Computed properties of Mg2LaCdP3 (P63/mmc)

This crystal was modelled from Mg2LaZnP3 (P63/mmc; itself a constructed crystal) by replacing Zn by Cd.

How was it computed?
We optimised the atoms and lattice with plane-wave r2SCAN, keeping the symmetry. For comparison we relaxed it with the hybrid HSE06 and PBEsol.

Computing times, on virtual CPUs of a shared AMD EPYC server
Method | k-points | One run
r2SCAN | 9×9×2 | 74 s on 1 CPU
PBEsol | 9×9×2 | 41 s on 1 CPU
r2SCAN+SOC | 9×9×2 | 80 s on 2 CPUs
HSE06 | 9×9×2 | 54 s on 8 CPUs
One run is the wall time to compute the 14-atom cell from scratch, at fixed geometry with those k-points, plus any analysis of its bands, orbitals and charges, which differs between methods.

The formation energy's elemental references include orthorhombic P.

Where are the atoms?
The crystal is hexagonal (P63/mmc). Its primitive cell in extended XYZ format, in Å:
14
Lattice="4.2783 0 0 -2.1392 3.7052 0 0 0 21.198" pbc="T T T"
Mg 0 2.47 13.377
Mg 2.139 1.235 7.821
Mg 2.139 1.235 2.778
Mg 0 2.47 18.42
P 0 2.47 15.898
P 2.139 1.235 5.299
P 0 2.47 1.742
P 2.139 1.235 19.456
P 2.139 1.235 12.341
P 0 2.47 8.857
Cd 0 2.47 5.299
Cd 2.139 1.235 15.898
La 0 0 0
La 0 0 10.599

What does the calculation predict?
Property | r2SCAN | HSE06 | PBEsol
Band gap (eV) | 0.57 | 0.88 | 0.31
Formation energy (eV/atom) | −0.952 | −0.921 | −0.782
Volume per atom (Å³) | 24.00 | 23.91 | 23.40
Bulk modulus (GPa) | n/a | 66 | 65
Harmonic-mean electron mass (m_e) | 0.524 | 0.482 | 0.517
Harmonic-mean hole mass (m_e) | 0.28 | 0.29 | 0.22

In r2SCAN the gap is indirect; the valence edge is mainly P p; the conduction edge is mainly La d.

What is known of its stability?
At 0 K, r2SCAN finds no imaginary vibration at the zone centre, though PBEsol finds a vibration that is very soft or unstable.